Relaxed surfaces of FeO2H (Cmc21)

Miller indices refer to the conventional cell with roughly a = 3.1 Å, b = 12.4 Å, c = 3.9 Å. A slab's termination, or an adsorbate's site, needn't be the most stable one. Unless it was free, the lattice is the bulk crystal's, which may come from another functional.

A (010) slab (8 Fe, 8 H and 16 O atoms), relaxed in r2SCAN+U with the first 12 atoms held:
32
Lattice="3.0734 0 0 0 7.7703 0 0 0 26.1757" pbc="T T F"
Fe 0 0.952 10.872
Fe 0 4.837 10.872
O 1.537 0.939 12.183
O 1.537 4.824 12.183
H 1.537 1.681 12.843
H 1.537 5.566 12.843
H 1.537 3.625 13.333
H 1.537 7.51 13.333
O 1.537 2.883 13.994
O 1.537 6.769 13.994
Fe 0 2.898 15.305
Fe 0 6.783 15.305
H 0 3.674 7.171
H 0 7.559 7.171
O 0 2.891 7.732
O 0 6.776 7.732
Fe 1.537 2.87 9.042
Fe 1.537 6.755 9.042
O 1.537 0.937 9.459
O 1.537 4.822 9.459
O 0 2.897 10.455
O 0 6.782 10.455
O 0 0.959 15.72
O 0 4.844 15.72
O 1.537 2.926 16.717
O 1.537 6.811 16.717
Fe 1.537 0.974 17.134
Fe 1.537 4.859 17.134
O 0 1 18.443
O 0 4.885 18.443
H 0 1.785 19.001
H 0 5.67 19.001

A (100) slab (28 Fe, 28 H and 56 O atoms), relaxed in r2SCAN+U:
112
Lattice="7.7703 0 0 0.0498 12.525 0 0 0 23.3602" pbc="T T F"
O 2.928 3.902 6.984
O 6.813 3.902 6.984
O 0.998 8.622 6.983
O 4.883 8.622 6.983
H 2.17 0.231 7.118
H 6.055 0.231 7.118
H 0.273 12.299 7.114
H 4.159 12.299 7.114
O 2.929 0.874 7.179
O 6.814 0.874 7.179
Fe 0.997 4.025 7.229
Fe 4.882 4.025 7.229
Fe 2.912 8.499 7.229
Fe 6.798 8.499 7.229
O 1.03 11.651 7.182
O 4.915 11.651 7.182
Fe 2.927 2.133 8.505
Fe 6.812 2.133 8.505
Fe 1.001 10.393 8.505
Fe 4.886 10.393 8.505
O 0.966 2.653 8.555
O 4.851 2.653 8.555
O 1.001 5.394 8.624
O 4.886 5.394 8.624
H 0.217 6.014 8.62
H 4.103 6.014 8.62
H 2.162 6.507 8.624
H 6.047 6.507 8.624
O 2.944 7.129 8.623
O 6.829 7.129 8.623
O 2.954 9.87 8.554
O 6.84 9.87 8.554
H 2.209 0.246 10.141
H 6.094 0.246 10.141
O 2.929 3.638 10.131
O 6.815 3.638 10.131
O 0.992 8.886 10.132
O 4.877 8.886 10.132
H 0.318 12.279 10.142
H 4.203 12.279 10.142
O 2.923 0.932 10.152
O 6.809 0.932 10.152
Fe 0.994 4.036 10.174
Fe 4.879 4.036 10.174
Fe 2.936 8.487 10.173
Fe 6.821 8.487 10.173
O 1.032 11.593 10.153
O 4.917 11.593 10.153
Fe 2.91 2.224 11.68
Fe 6.795 2.224 11.68
O 0.966 2.645 11.68
O 4.851 2.645 11.68
O 1.005 5.37 11.68
O 4.89 5.37 11.68
H 0.252 6.023 11.68
H 4.137 6.023 11.68
H 2.197 6.503 11.68
H 6.082 6.503 11.68
O 2.951 7.153 11.68
O 6.836 7.153 11.68
O 2.952 9.878 11.68
O 6.837 9.878 11.68
Fe 1.01 10.3 11.68
Fe 4.895 10.3 11.68
H 2.209 0.246 13.219
H 6.094 0.246 13.219
O 2.923 0.932 13.208
O 6.809 0.932 13.208
O 2.929 3.638 13.229
O 6.815 3.638 13.229
Fe 0.994 4.036 13.187
Fe 4.879 4.036 13.187
Fe 2.936 8.487 13.187
Fe 6.821 8.487 13.187
O 0.992 8.886 13.228
O 4.877 8.886 13.228
O 1.032 11.593 13.207
O 4.917 11.593 13.207
H 0.318 12.279 13.218
H 4.203 12.279 13.218
O 1.001 5.394 14.737
O 4.886 5.394 14.737
H 0.217 6.014 14.74
H 4.103 6.014 14.74
H 2.162 6.507 14.736
H 6.047 6.507 14.736
O 2.944 7.129 14.737
O 6.829 7.129 14.737
O 0.966 2.653 14.805
O 4.851 2.653 14.805
O 2.954 9.87 14.806
O 6.84 9.87 14.806
Fe 2.927 2.133 14.856
Fe 6.812 2.133 14.856
Fe 1.001 10.393 14.855
Fe 4.886 10.393 14.855
Fe 0.997 4.025 16.131
Fe 4.882 4.025 16.131
Fe 2.912 8.499 16.131
Fe 6.798 8.499 16.131
H 2.17 0.231 16.242
H 6.055 0.231 16.242
O 2.929 0.874 16.182
O 6.814 0.874 16.182
O 1.03 11.651 16.178
O 4.915 11.651 16.178
H 0.273 12.299 16.246
H 4.159 12.299 16.246
O 2.928 3.902 16.376
O 6.813 3.902 16.376
O 0.998 8.622 16.377
O 4.883 8.622 16.377

A (061) slab (24 Fe, 24 H and 48 O atoms), relaxed in r2SCAN+U with the first 56 atoms held:
96
Lattice="3.0734 0 0 0 26.5065 0 0 0 29.3139" pbc="T T F"
O 1.537 0.01 11.675
Fe 1.537 6.662 11.672
O 0 13.263 11.675
Fe 0 19.915 11.672
O 1.537 4.754 12.221
O 0 18.007 12.221
O 0 2.554 12.272
O 1.537 15.807 12.272
H 0 10.18 12.577
H 1.537 23.433 12.577
Fe 0 0.642 12.823
O 0 7.269 12.834
Fe 1.537 13.896 12.823
O 1.537 20.523 12.834
H 0 8.236 13.065
H 1.537 21.489 13.065
Fe 1.537 3.237 13.508
O 0 9.839 13.511
Fe 0 16.491 13.508
O 1.537 23.093 13.511
O 1.537 1.33 14.057
O 1.537 12.383 14.108
O 0 14.583 14.057
O 0 25.636 14.108
H 0 6.756 14.413
H 1.537 20.009 14.413
O 0 3.845 14.67
Fe 1.537 10.472 14.659
O 1.537 17.099 14.67
Fe 0 23.725 14.659
H 0 4.812 14.901
H 1.537 18.065 14.901
O 0 6.415 15.347
Fe 0 13.067 15.344
O 1.537 19.669 15.347
Fe 1.537 26.32 15.344
O 1.537 8.959 15.943
O 0 11.159 15.893
O 0 22.212 15.943
O 1.537 24.413 15.893
H 0 3.332 16.249
H 1.537 16.585 16.249
O 0 0.421 16.505
Fe 1.537 7.048 16.495
O 1.537 13.675 16.505
Fe 0 20.301 16.495
H 0 1.388 16.736
H 1.537 14.641 16.736
O 0 2.991 17.183
Fe 0 9.643 17.18
O 1.537 16.245 17.183
Fe 1.537 22.896 17.18
O 0 7.735 17.729
O 1.537 20.989 17.729
O 1.537 5.535 17.779
O 0 18.788 17.779
H 0 20.529 7.117
O 0 20.091 7.973
O 1.537 22.621 8.613
H 1.537 3.957 8.946
H 0 17.153 8.968
Fe 1.537 20.705 9.122
Fe 0 23.165 9.717
O 1.537 3.564 9.823
O 0 16.712 9.824
O 1.537 19.226 10.426
O 0 21.392 10.401
O 0 6.148 10.556
O 1.537 24.025 10.744
H 0 13.683 10.808
H 1.537 0.54 10.867
Fe 0 4.157 10.997
Fe 1.537 17.308 10.995
H 1.537 24.941 11.101
H 1.537 13.017 18.206
Fe 1.537 3.739 18.34
O 1.537 10.186 18.311
Fe 0 16.902 18.325
O 0 23.548 18.304
H 0 24.505 18.422
H 1.537 11.085 18.71
Fe 1.537 19.471 19.036
Fe 0 6.168 19.074
O 1.537 12.749 19.152
O 0 4.22 19.457
O 0 15.417 19.565
O 1.537 17.586 19.561
O 1.537 6.862 20.132
H 1.537 7.822 20.21
Fe 0 13.632 20.207
O 0 20.12 20.162
H 0 21.072 20.312
Fe 1.537 16.058 20.898
O 1.537 14.145 21.311
O 0 16.741 21.961
H 0 17.696 22.084

A (041) slab (12 Fe, 12 H and 24 O atoms), relaxed in r2SCAN+U with the first 24 atoms held:
48
Lattice="3.0734 0 0 1.5367 9.9992 0 0 0 29.5756" pbc="T T F"
Fe 1.537 9.725 11.496
Fe 1.537 2.402 11.693
H 3.073 6.027 11.937
O 1.537 0.628 12.583
O 3.073 3.213 12.723
H 3.073 4.205 12.772
O 3.073 5.864 12.917
O 1.537 8.474 13.036
Fe 1.537 6.696 13.929
Fe 3.073 9.372 14.126
H 3.073 2.998 14.37
O 3.073 7.598 15.016
O 3.073 0.184 15.156
H 3.073 1.177 15.206
O 3.073 2.835 15.35
O 1.537 5.445 15.469
Fe 1.537 3.667 16.362
Fe 3.073 6.344 16.559
H 1.537 9.969 16.803
O 3.073 4.57 17.449
O 1.537 7.155 17.589
H 1.537 8.147 17.639
O 1.537 9.805 17.783
O 1.537 2.416 17.903
H 1.537 2.086 7.117
O 1.537 1.87 8.054
O 3.073 4.505 8.184
Fe 3.073 2.733 9.042
Fe 1.537 5.26 9.165
H 3.073 9.487 9.515
O 3.073 6.321 9.983
H 3.073 7.298 10.098
O 1.537 3.638 10.172
O 3.073 8.995 10.347
O 3.073 1.498 10.587
Fe 1.537 0.66 18.795
Fe 3.073 3.318 19.049
H 1.537 6.806 19.405
O 3.073 1.529 19.866
O 1.537 4.048 20.059
H 1.537 5.011 20.276
O 3.073 9.403 20.273
O 1.537 6.71 20.382
Fe 3.073 7.784 21.254
Fe 3.073 0.293 21.47
H 1.537 2.138 22.234
O 1.537 8.493 22.239
O 1.537 1.183 22.362
